Relaxed point defects in MgAl2B28 (P1)

Each is one defect in a periodic cell, named by the atoms that it adds and removes. Nearby atoms may have rearranged, and its site needn't be the most stable one. Unless it was free, the lattice is the bulk crystal's, which may come from another functional.

Mg in place of one Al atom (Al11B168Mg7, charge -1), relaxed in r2SCAN:
186
Lattice="-4.791 3.2463 -10.1653 4.977 -3.421 -10.1658 -11.7068 -6.6665 0.0016" pbc="T T T"
Mg 0.217 -0.199 -20.252
B -1.647 -1.464 -19.705
B -3.075 -2.475 -19.376
B -5.898 -3.927 -18.463
B -7.33 -4.99 -18.141
B -1.218 -0.994 -18.055
B -5.575 -2.184 -18.046
B -3.821 -2.073 -17.788
B -11.899 -6.32 -17.485
Mg -9.135 -6.424 -17.334
B -4.68 -3.507 -17.213
B 0.35 -1.331 -17.197
B -1.997 0.409 -17.234
B -8.788 -3.984 -17.139
B -2.608 -1.22 -16.864
B -1.168 -2.266 -16.816
Al -6.838 -4.009 -16.353
B -11.143 -6.823 -15.884
B -12.591 -5.769 -15.925
B -5.437 -5.788 -15.918
B -4.943 -4.067 -15.581
B -6.942 -6.738 -15.527
B -9.061 -4.528 -15.488
B -7.188 -1.801 -15.501
B -0.03 -1.79 -15.498
B -2.383 -0.059 -15.54
B -1.849 -1.726 -15.258
B -9.926 -5.987 -14.944
B -8.178 -5.889 -14.676
B -10.631 -4.328 -14.689
B -3.48 -4.33 -14.678
B -0.787 -0.389 -14.716
B -3.635 0.794 -14.682
B -6.411 -3.059 -14.582
B 0.74 -3.056 -14.582
B -7.838 -4.138 -14.254
B -0.675 -4.122 -14.262
B -9.357 -3.163 -14.263
B -2.197 -3.162 -14.268
Al -5.564 -4.752 -13.704
Al -12.614 -4.653 -13.654
B -10.671 -5.598 -13.371
B -3.529 -5.588 -13.367
B -4.627 0.162 -13.352
B -9.171 -6.517 -13.342
Al -2.476 -0.672 -13.26
B -4.944 -6.592 -13.027
B -7.868 -5.358 -12.964
B -10.367 -3.84 -12.967
B -3.201 -3.836 -12.963
B -0.429 0.049 -13.03
B -3.349 1.353 -12.964
B -5.997 -2.606 -12.942
B 1.136 -2.594 -12.939
Mg -6.992 -7.722 -12.83
B -8.592 -3.701 -12.695
B -1.439 -3.689 -12.698
B -9.51 -7.962 -12.406
B -4.913 -1.316 -12.399
B -9.461 -5.166 -12.146
B -2.306 -5.162 -12.145
B -11.601 -3 -12.115
B -4.429 -2.999 -12.115
B 2.712 -2.991 -12.127
B -6.759 -1.194 -12.15
B 0.381 -1.193 -12.141
B -4.926 1.511 -12.144
B -6.367 -5.623 -12.041
B -1.855 1.019 -12.049
B -7.355 -2.837 -11.765
B -0.212 -2.838 -11.76
B -13.12 -3.922 -11.681
B -5.937 -3.931 -11.689
B 1.203 -3.928 -11.679
B -10.183 -7.38 -10.874
B -3.009 -7.379 -10.876
B -5.615 -0.712 -10.883
B -8.753 -8.479 -10.8
B -11.357 -1.813 -10.787
B -4.193 -1.81 -10.788
B -4.525 -8.317 -10.451
B -9.744 -5.687 -10.532
B -2.575 -5.687 -10.529
B 0.012 -1.653 -10.451
B -7.133 -1.649 -10.456
B -5.193 0.982 -10.53
B -6.654 -6.16 -10.436
B -11.965 -3.461 -10.418
B -4.797 -3.457 -10.42
B 2.36 -3.458 -10.424
B -9.274 0.503 -10.42
B -2.118 0.504 -10.421
Mg -9.36 -3.413 -10.233
Mg -2.227 -3.397 -10.246
B -6.612 -3.343 -10.153
B -13.781 -3.343 -10.148
B 0.539 -3.346 -10.146
B -7.516 -7.605 -9.871
B -10.127 -0.946 -9.855
B -2.974 -0.94 -9.856
B -5.755 -7.473 -9.602
B -1.096 -5.951 -9.597
B -8.257 -5.947 -9.605
B -12.728 -2.035 -9.629
B -5.565 -2.034 -9.633
B 1.589 -2.033 -9.634
B -8.366 -0.805 -9.603
B -1.216 -0.808 -9.602
B -3.71 0.719 -9.597
B -11.174 -4.709 -9.542
B -4.011 -4.713 -9.539
B -12.599 -5.721 -9.213
B -5.439 -5.722 -9.214
B -14.117 -4.803 -9.225
B -6.957 -4.805 -9.233
B 0.202 -4.807 -9.227
Al -10.558 -6.526 -8.88
Al -3.404 -6.541 -8.886
Al -6.035 0.113 -8.9
B -6.751 -8.122 -8.259
B -8.264 -7.173 -8.312
B -9.359 -1.456 -8.251
B -2.207 -1.453 -8.253
B -3.72 -0.502 -8.3
B -5.153 -1.565 -7.973
B 2.008 -1.566 -7.977
B -5.477 -6.961 -7.889
B -7.941 -5.43 -7.887
B -10.734 -4.24 -7.895
B -3.583 -4.245 -7.892
B -8.09 -0.292 -7.886
B -0.929 -0.292 -7.89
B -3.393 1.24 -7.879
B -13.343 -5.319 -7.624
B -6.188 -5.32 -7.629
Mg -7.043 -2.978 -7.295
Mg 0.128 -2.974 -7.321
B -9.713 -2.905 -7.319
B -2.56 -2.905 -7.321
B -7.043 -6.754 -7.056
B -11.515 -2.85 -7.063
B -4.364 -2.843 -7.072
B -2.496 -0.084 -7.051
B -9.172 -4.577 -7.036
B -2.02 -4.583 -7.035
B -6.603 -0.558 -6.974
B 0.556 -0.569 -6.98
B -12.122 -4.474 -6.693
B -4.976 -4.47 -6.7
B -10.688 -5.51 -6.645
B -3.535 -5.519 -6.648
Al -9.191 -7.18 -6.22
Al -4.648 -0.544 -6.209
B -3.251 -2.357 -5.762
B -8.968 -3.409 -5.711
B -1.802 -3.415 -5.724
B -7.312 -7.314 -5.422
B -4.753 -3.305 -5.378
B -2.764 -0.652 -5.422
B -9.558 -5.035 -5.33
B -6.886 -1.1 -5.331
B 0.279 -1.114 -5.339
B -11.372 -4.984 -5.086
B -4.218 -4.975 -5.092
B -7.75 -2.562 -4.787
B -0.589 -2.576 -4.793
B -3.154 -3.642 -4.553
B -10.342 -3.644 -4.516
B -6.003 -2.445 -4.519
B -1.291 -0.923 -4.534
B -8.785 -6.307 -4.414
B -10.202 -7.377 -4.102
B -11.72 -6.424 -4.146
Al -3.291 -1.239 -3.496
B -6.993 -3.081 -3.189
B -1.342 -2.18 -3.213
Al -4.841 -3.923 -3.096
B -2.787 -3.201 -2.869
B -8.377 -5.835 -2.778
B -5.708 -1.897 -2.8
B -1.028 -0.416 -2.819
B -10.977 -6.929 -2.544
B -7.285 -4.557 -2.23
B -9.137 -4.42 -1.98
B -4.21 -2.233 -1.883
B -9.737 -6.07 -1.606

Mg in place of one B atom (Al12B167Mg7, charge +1, atomic moments summing to 1.3 μB), loosely relaxed in r2SCAN:
186
Lattice="-4.791 3.2463 -10.1653 4.977 -3.421 -10.1658 -11.7068 -6.6665 0.0016" pbc="T T T"
B -1.644 -1.498 -19.719
B -3.082 -2.501 -19.38
B -5.908 -3.933 -18.472
B -7.342 -4.992 -18.144
B -1.212 -1.006 -18.067
B -5.582 -2.194 -18.05
B -3.828 -2.093 -17.802
Mg -9.23 -6.378 -17.515
B -11.896 -6.332 -17.523
B -2.004 0.392 -17.274
B -4.686 -3.517 -17.218
B 0.349 -1.339 -17.23
B -8.79 -3.989 -17.149
B -2.62 -1.238 -16.894
B -1.168 -2.277 -16.833
Al -6.827 -3.957 -16.385
B -12.603 -5.769 -15.979
B -11.152 -6.831 -15.907
B -5.437 -5.781 -15.932
B -4.95 -4.084 -15.591
B -2.445 -0.061 -15.591
B -6.942 -6.73 -15.549
B -9.071 -4.522 -15.511
B -7.192 -1.796 -15.504
B -0.031 -1.798 -15.52
B -1.884 -1.746 -15.269
B -9.946 -5.986 -14.971
B -0.869 -0.392 -14.893
B -8.194 -5.878 -14.691
B -10.652 -4.301 -14.707
B -3.471 -4.342 -14.705
B -3.661 0.777 -14.697
B -6.429 -3.066 -14.585
B 0.735 -3.061 -14.582
B -7.843 -4.133 -14.27
B -0.682 -4.134 -14.269
B -9.35 -3.15 -14.286
B -2.196 -3.17 -14.302
Al -12.806 -4.863 -13.809
Al -5.434 -4.629 -13.641
B -9.201 -6.521 -13.365
B -3.518 -5.609 -13.389
B -10.616 -5.489 -13.44
B -4.647 0.125 -13.358
Al -6.985 -7.365 -13.275
B -4.968 -6.62 -13.048
B -7.89 -5.335 -12.983
B -10.353 -3.794 -12.976
B -3.216 -3.845 -12.984
B -3.4 1.32 -13.002
B -6.027 -2.594 -12.944
B 1.159 -2.638 -12.93
Al -1.309 -0.679 -12.906
B -8.593 -3.678 -12.704
B -1.457 -3.697 -12.707
B -9.483 -8 -12.395
B -4.962 -1.294 -12.426
B -9.445 -5.152 -12.161
B -2.32 -5.174 -12.154
B -4.952 1.502 -12.161
B -6.4 -5.665 -12.065
B -11.591 -2.982 -12.127
B -4.454 -2.993 -12.134
B 2.716 -3.022 -12.113
B 0.44 -1.319 -12.061
B -6.783 -1.206 -12.147
B -2.04 1.128 -12.024
B -7.376 -2.845 -11.766
B 1.216 -3.977 -11.669
B -13.133 -3.888 -11.721
B -5.967 -3.933 -11.682
B -0.199 -2.907 -11.718
Mg -11.657 -5.725 -11.383
B -3.019 -7.38 -10.884
B -5.639 -0.729 -10.891
B -8.735 -8.507 -10.784
B -10.148 -7.442 -10.835
B -11.361 -1.809 -10.793
B -4.218 -1.819 -10.817
B -4.535 -8.317 -10.466
B -9.672 -5.701 -10.518
B -2.587 -5.692 -10.539
B -7.157 -1.668 -10.456
B -5.21 0.969 -10.534
B -6.658 -6.175 -10.435
B -4.817 -3.467 -10.431
B 2.36 -3.486 -10.41
B -11.971 -3.439 -10.428
B 0.032 -1.728 -10.393
B -9.284 0.487 -10.425
B -2.134 0.468 -10.408
B -6.634 -3.356 -10.153
Mg -2.263 -3.411 -10.233
B -13.79 -3.342 -10.158
Mg -9.299 -3.321 -10.178
B 0.554 -3.401 -10.116
B -7.512 -7.626 -9.865
B -2.989 -0.971 -9.866
B -10.142 -0.95 -9.858
B -5.759 -7.479 -9.613
B -8.233 -5.97 -9.601
B -1.107 -5.958 -9.603
B 1.596 -2.072 -9.602
B -12.741 -2.032 -9.635
B -5.578 -2.049 -9.643
B -8.383 -0.825 -9.603
B -1.22 -0.85 -9.59
B -3.726 0.706 -9.617
B -11.175 -4.685 -9.499
B -4.027 -4.718 -9.549
B -12.612 -5.749 -9.187
B -5.443 -5.729 -9.221
B -14.125 -4.81 -9.236
B -6.959 -4.813 -9.235
B 0.201 -4.832 -9.22
Al -3.4 -6.528 -8.886
Al -6.055 0.076 -8.917
Al -10.486 -6.504 -8.803
B -6.751 -8.127 -8.269
B -8.266 -7.186 -8.306
B -9.375 -1.465 -8.255
B -2.221 -1.467 -8.252
B -3.73 -0.515 -8.315
B -5.155 -1.577 -7.984
B 2.003 -1.581 -7.978
B -5.483 -6.965 -7.896
B -7.948 -5.436 -7.892
B -10.753 -4.241 -7.875
B -3.59 -4.247 -7.902
B -8.099 -0.311 -7.887
B -0.936 -0.31 -7.89
B -3.4 1.23 -7.9
B -13.358 -5.324 -7.627
B -6.195 -5.325 -7.634
Mg -7.009 -2.983 -7.286
B -9.724 -2.91 -7.326
B -2.567 -2.909 -7.327
Mg 0.152 -3.031 -7.188
B -7.056 -6.755 -7.065
B -11.533 -2.843 -7.072
B -4.371 -2.849 -7.079
B -2.51 -0.091 -7.062
B -9.184 -4.59 -7.043
B -2.024 -4.584 -7.039
B -6.61 -0.574 -6.983
B 0.532 -0.577 -6.978
B -3.542 -5.516 -6.657
B -12.148 -4.471 -6.701
B -4.982 -4.475 -6.708
B -10.706 -5.523 -6.649
Al -9.232 -7.246 -6.195
Al -4.666 -0.566 -6.209
B -3.262 -2.359 -5.77
B -8.964 -3.419 -5.732
B -1.815 -3.408 -5.728
B -7.323 -7.293 -5.437
B -4.76 -3.314 -5.385
B -2.782 -0.641 -5.431
B -9.563 -5.054 -5.345
B -6.881 -1.115 -5.34
B 0.252 -1.107 -5.331
B -11.387 -4.977 -5.103
B -4.22 -4.974 -5.104
B -7.748 -2.581 -4.802
B -0.609 -2.566 -4.79
B -10.312 -3.648 -4.563
B -3.162 -3.642 -4.557
B -6.005 -2.461 -4.525
B -1.318 -0.902 -4.534
B -8.78 -6.315 -4.424
B -10.234 -7.376 -4.104
B -11.756 -6.399 -4.109
Al -3.31 -1.278 -3.52
B -6.992 -3.095 -3.198
B -1.355 -2.178 -3.221
Al -4.84 -3.925 -3.1
B -2.802 -3.214 -2.868
B -8.368 -5.856 -2.798
B -5.716 -1.903 -2.804
B -1.051 -0.42 -2.817
B -10.993 -6.931 -2.549
B -7.29 -4.557 -2.24
B -9.134 -4.437 -1.996
B -4.221 -2.25 -1.885
B -9.749 -6.068 -1.621
Mg -0.022 -0.013 -0.089

Mg in place of one B atom (Al12B167Mg7, charge +3), loosely relaxed in r2SCAN:
186
Lattice="-4.791 3.2463 -10.1653 4.977 -3.421 -10.1658 -11.7068 -6.6665 0.0016" pbc="T T T"
B -1.657 -1.47 -19.696
B -3.096 -2.463 -19.379
B -5.903 -3.932 -18.481
B -7.331 -5.002 -18.152
B -5.593 -2.187 -18.053
B -1.222 -0.987 -18.028
B -3.843 -2.069 -17.796
Mg -9.196 -6.384 -17.469
B -11.893 -6.329 -17.467
B -4.687 -3.508 -17.223
B 0.336 -1.343 -17.19
B -2.015 0.404 -17.231
B -8.783 -3.996 -17.136
B -2.632 -1.225 -16.877
B -1.183 -2.27 -16.806
Al -6.819 -3.95 -16.395
B -11.138 -6.845 -15.867
B -12.603 -5.769 -15.9
B -5.421 -5.78 -15.94
B -6.919 -6.728 -15.555
B -4.945 -4.077 -15.595
B -9.059 -4.548 -15.5
B -7.198 -1.798 -15.496
B -0.032 -1.794 -15.47
B -2.442 -0.062 -15.54
B -1.892 -1.736 -15.239
B -9.908 -6.023 -14.952
B -0.852 -0.404 -14.799
B -8.155 -5.881 -14.692
B -10.645 -4.375 -14.671
B -3.478 -4.343 -14.702
B -3.684 0.804 -14.69
B -6.422 -3.063 -14.587
B 0.756 -3.058 -14.6
B -7.827 -4.135 -14.269
B -0.677 -4.117 -14.271
B -9.359 -3.182 -14.27
B -2.213 -3.18 -14.282
Al -12.745 -4.841 -13.777
Al -5.471 -4.669 -13.671
B -9.107 -6.534 -13.359
B -10.597 -5.656 -13.387
B -3.516 -5.605 -13.382
B -4.689 0.173 -13.372
Al -6.966 -7.371 -13.26
Al -2.703 -0.794 -13.243
B -4.951 -6.628 -13.043
B -7.849 -5.327 -12.977
B -10.348 -3.861 -12.961
B -3.21 -3.846 -12.977
B -6.014 -2.604 -12.951
B 1.211 -2.608 -12.979
B -3.447 1.363 -12.968
B -8.582 -3.692 -12.7
B -1.441 -3.675 -12.718
B -9.352 -8.01 -12.398
B -4.93 -1.321 -12.407
B -6.774 -1.196 -12.157
B 0.618 -1.248 -12.155
B -6.371 -5.667 -12.052
B -9.41 -5.173 -12.15
B -2.307 -5.16 -12.147
B -11.577 -3.01 -12.136
B -4.44 -3.008 -12.125
B 2.746 -3.025 -12.114
B -2.093 1.019 -12.069
B -4.987 1.515 -12.145
B -7.359 -2.845 -11.769
B -0.196 -2.803 -11.815
B -13.104 -3.9 -11.737
B -5.95 -3.94 -11.684
B 1.221 -3.928 -11.7
Mg -11.712 -5.805 -11.372
B -10.074 -7.402 -10.855
B -3.003 -7.396 -10.892
B -5.619 -0.719 -10.891
B -8.692 -8.516 -10.774
B -11.343 -1.823 -10.805
B -4.2 -1.822 -10.794
B -4.519 -8.335 -10.47
B -9.652 -5.698 -10.516
B -2.589 -5.702 -10.544
B -7.136 -1.654 -10.462
B 0.038 -1.633 -10.48
B -5.217 0.98 -10.521
B -6.645 -6.186 -10.427
B -11.959 -3.459 -10.439
B -4.799 -3.47 -10.424
B 2.364 -3.461 -10.423
B -9.286 0.508 -10.431
B -2.166 0.479 -10.41
B -13.779 -3.361 -10.169
B -6.615 -3.357 -10.154
Mg -2.223 -3.443 -10.181
Mg -9.284 -3.33 -10.166
B 0.534 -3.339 -10.174
B -2.985 -0.966 -9.857
B -10.129 -0.945 -9.869
B -7.49 -7.638 -9.847
B -5.741 -7.496 -9.603
B -8.216 -5.975 -9.589
B -1.111 -5.958 -9.608
B -12.726 -2.048 -9.642
B -5.57 -2.047 -9.639
B 1.599 -2.038 -9.627
B -8.37 -0.799 -9.611
B -1.214 -0.813 -9.618
B -3.734 0.716 -9.601
B -11.163 -4.7 -9.519
B -4.019 -4.726 -9.546
B -12.613 -5.737 -9.19
B -5.431 -5.737 -9.215
B -14.132 -4.804 -9.233
B -6.944 -4.818 -9.228
B 0.172 -4.8 -9.243
Al -3.396 -6.542 -8.887
Al -6.094 0.067 -8.927
Al -10.457 -6.489 -8.795
B -8.248 -7.197 -8.299
B -9.362 -1.454 -8.263
B -2.206 -1.47 -8.263
B -3.727 -0.515 -8.312
B -6.734 -8.138 -8.242
B -5.157 -1.57 -7.986
B 2.004 -1.582 -7.971
B -5.467 -6.971 -7.886
B -7.933 -5.446 -7.882
B -3.593 -4.252 -7.897
B -10.74 -4.242 -7.887
B -8.104 -0.285 -7.888
B -0.925 -0.306 -7.903
B -3.406 1.233 -7.883
B -13.354 -5.319 -7.626
B -6.183 -5.332 -7.627
Mg -6.992 -2.996 -7.265
Mg 0.089 -2.993 -7.281
B -9.707 -2.908 -7.334
B -2.572 -2.912 -7.326
B -4.376 -2.851 -7.08
B -11.515 -2.845 -7.08
B -2.496 -0.094 -7.066
B -7.033 -6.767 -7.05
B -9.171 -4.592 -7.044
B -2.034 -4.588 -7.034
B -6.614 -0.554 -6.977
B 0.545 -0.574 -6.979
B -10.7 -5.519 -6.651
B -12.134 -4.47 -6.705
B -4.983 -4.479 -6.703
B -3.546 -5.522 -6.648
Al -9.193 -7.181 -6.228
Al -4.657 -0.559 -6.23
B -3.268 -2.359 -5.77
B -8.95 -3.418 -5.734
B -1.824 -3.412 -5.727
B -7.309 -7.31 -5.413
B -4.766 -3.313 -5.383
B -2.782 -0.637 -5.437
B -9.551 -5.053 -5.344
B -6.887 -1.105 -5.344
B 0.248 -1.097 -5.341
B -11.376 -4.976 -5.104
B -4.237 -4.986 -5.095
B -7.744 -2.573 -4.799
B -0.628 -2.558 -4.806
B -10.297 -3.648 -4.564
B -3.172 -3.646 -4.554
B -6.005 -2.446 -4.528
B -1.324 -0.901 -4.534
B -8.774 -6.329 -4.423
B -10.229 -7.373 -4.104
B -11.746 -6.402 -4.114
Al -3.352 -1.296 -3.549
B -6.987 -3.084 -3.197
B -1.386 -2.17 -3.218
Al -4.855 -3.922 -3.09
B -2.809 -3.208 -2.866
B -8.358 -5.865 -2.81
B -5.71 -1.89 -2.806
B -1.05 -0.427 -2.817
B -11.002 -6.919 -2.547
B -7.272 -4.569 -2.249
B -9.118 -4.451 -2.001
B -4.22 -2.222 -1.885
B -9.738 -6.089 -1.627
Mg -0.001 -0.004 -0.032

Mg in place of one B atom (Al12B167Mg7, charge -1), loosely relaxed in r2SCAN:
186
Lattice="-4.791 3.2463 -10.1653 4.977 -3.421 -10.1658 -11.7068 -6.6665 0.0016" pbc="T T T"
B -1.649 -1.499 -19.724
B -3.076 -2.511 -19.388
B -5.907 -3.933 -18.464
B -7.342 -4.989 -18.132
B -1.215 -1.012 -18.095
B -5.575 -2.193 -18.049
B -3.822 -2.099 -17.814
Mg -9.249 -6.38 -17.477
B -11.9 -6.338 -17.526
B -2.001 0.385 -17.28
B -4.679 -3.519 -17.217
B 0.343 -1.339 -17.22
B -8.782 -3.983 -17.144
B -2.614 -1.245 -16.917
B -1.177 -2.28 -16.846
Al -6.827 -3.964 -16.371
B -12.607 -5.785 -15.983
B -11.17 -6.832 -15.898
B -5.435 -5.784 -15.922
B -4.944 -4.084 -15.589
B -2.45 -0.079 -15.608
B -6.94 -6.73 -15.535
B -9.067 -4.514 -15.502
B -7.18 -1.792 -15.504
B -0.059 -1.795 -15.525
B -1.898 -1.758 -15.312
B -9.954 -5.973 -14.953
B -0.902 -0.4 -14.861
B -8.196 -5.872 -14.68
B -10.634 -4.293 -14.698
B -3.466 -4.349 -14.702
B -3.657 0.773 -14.685
B -6.412 -3.061 -14.584
B 0.729 -3.056 -14.575
B -7.829 -4.122 -14.265
B -0.684 -4.134 -14.269
B -2.2 -3.168 -14.323
B -9.335 -3.14 -14.285
Al -12.723 -4.95 -13.764
Al -5.431 -4.629 -13.638
B -9.212 -6.499 -13.354
B -3.516 -5.607 -13.384
B -10.668 -5.485 -13.409
Al -7 -7.358 -13.264
B -4.645 0.133 -13.344
B -4.967 -6.618 -13.039
B -7.888 -5.325 -12.973
B -10.331 -3.779 -12.975
B -3.209 -3.838 -12.986
B -3.4 1.316 -12.96
B -6.016 -2.588 -12.938
B 1.154 -2.628 -12.921
Al -1.196 -0.557 -12.917
B -8.576 -3.668 -12.704
B -1.452 -3.691 -12.711
B -9.474 -7.995 -12.381
B -4.96 -1.285 -12.416
B -2.316 -5.169 -12.153
B -9.44 -5.133 -12.167
B -4.959 1.5 -12.154
B -6.395 -5.66 -12.057
B -11.59 -2.979 -12.116
B -4.445 -2.985 -12.128
B 2.714 -3.019 -12.107
B -6.779 -1.203 -12.139
B 0.456 -1.309 -12.035
B -2.037 1.13 -11.992
B -7.364 -2.841 -11.764
B 1.211 -3.969 -11.663
B -13.144 -3.899 -11.7
B -5.956 -3.927 -11.676
B -0.194 -2.901 -11.712
Mg -11.654 -5.697 -11.384
B -3.02 -7.373 -10.877
B -5.641 -0.722 -10.878
B -8.729 -8.51 -10.77
B -10.135 -7.439 -10.822
B -11.368 -1.805 -10.785
B -4.217 -1.808 -10.806
B -4.534 -8.306 -10.454
B -9.666 -5.694 -10.509
B -2.582 -5.682 -10.532
B -7.157 -1.67 -10.452
B -5.215 0.971 -10.533
B -6.655 -6.169 -10.425
B -4.812 -3.459 -10.424
B 2.362 -3.49 -10.408
B -11.981 -3.432 -10.414
B 0.032 -1.723 -10.382
B -9.284 0.482 -10.424
B -2.165 0.511 -10.405
Mg -2.266 -3.381 -10.267
Mg -9.332 -3.318 -10.237
B -6.629 -3.354 -10.147
B 0.558 -3.399 -10.108
B -13.796 -3.329 -10.137
B -7.509 -7.622 -9.853
B -10.145 -0.95 -9.853
B -2.989 -0.951 -9.856
B -5.757 -7.469 -9.601
B -8.23 -5.964 -9.589
B -1.104 -5.956 -9.599
B 1.599 -2.069 -9.592
B -12.744 -2.024 -9.622
B -5.577 -2.043 -9.636
B -8.387 -0.833 -9.604
B -1.226 -0.832 -9.583
B -3.737 0.717 -9.586
B -11.182 -4.678 -9.481
B -4.019 -4.71 -9.542
B -12.623 -5.74 -9.175
B -5.44 -5.723 -9.211
B -14.135 -4.797 -9.206
B -6.954 -4.809 -9.225
B 0.208 -4.837 -9.221
Al -3.401 -6.527 -8.884
Al -6.016 0.113 -8.887
Al -10.495 -6.502 -8.8
B -6.749 -8.123 -8.259
B -8.264 -7.18 -8.292
B -9.376 -1.469 -8.251
B -3.731 -0.509 -8.302
B -2.221 -1.458 -8.245
B -5.157 -1.579 -7.974
B 2.007 -1.572 -7.973
B -5.481 -6.96 -7.884
B -7.944 -5.433 -7.881
B -10.752 -4.243 -7.86
B -3.582 -4.242 -7.895
B -8.094 -0.319 -7.893
B -0.939 -0.306 -7.88
B -3.405 1.232 -7.876
B -13.361 -5.318 -7.609
B -6.191 -5.323 -7.622
Mg -7.014 -2.98 -7.292
B -9.725 -2.912 -7.314
B -2.563 -2.901 -7.322
Mg 0.192 -3.036 -7.146
B -11.533 -2.844 -7.06
B -4.367 -2.848 -7.073
B -7.058 -6.753 -7.048
B -9.183 -4.593 -7.03
B -2.013 -4.576 -7.037
B -6.608 -0.588 -6.988
B 0.534 -0.573 -6.967
B -2.511 -0.087 -7.047
B -3.529 -5.513 -6.656
B -12.144 -4.474 -6.684
B -4.972 -4.474 -6.702
B -10.699 -5.528 -6.634
Al -4.664 -0.533 -6.21
Al -9.239 -7.303 -6.146
B -3.259 -2.355 -5.763
B -8.964 -3.425 -5.72
B -1.809 -3.401 -5.723
B -7.323 -7.303 -5.421
B -4.752 -3.315 -5.379
B -2.784 -0.643 -5.422
B -9.555 -5.068 -5.327
B -6.878 -1.121 -5.338
B 0.253 -1.106 -5.314
B -11.383 -4.98 -5.089
B -4.203 -4.972 -5.103
B -7.745 -2.587 -4.795
B -0.607 -2.562 -4.776
B -10.311 -3.652 -4.551
B -3.155 -3.641 -4.554
B -6.003 -2.467 -4.519
B -1.32 -0.9 -4.522
B -8.774 -6.345 -4.399
B -10.23 -7.385 -4.081
B -11.754 -6.4 -4.094
Al -3.305 -1.263 -3.507
B -6.992 -3.097 -3.191
B -1.356 -2.175 -3.21
Al -4.839 -3.932 -3.101
B -2.805 -3.214 -2.865
B -8.371 -5.864 -2.783
B -5.717 -1.902 -2.802
B -1.057 -0.421 -2.806
B -10.997 -6.935 -2.534
B -7.297 -4.558 -2.229
B -9.136 -4.439 -1.984
B -4.223 -2.25 -1.885
B -9.752 -6.065 -1.602
Mg -0.019 -0.028 -0.068
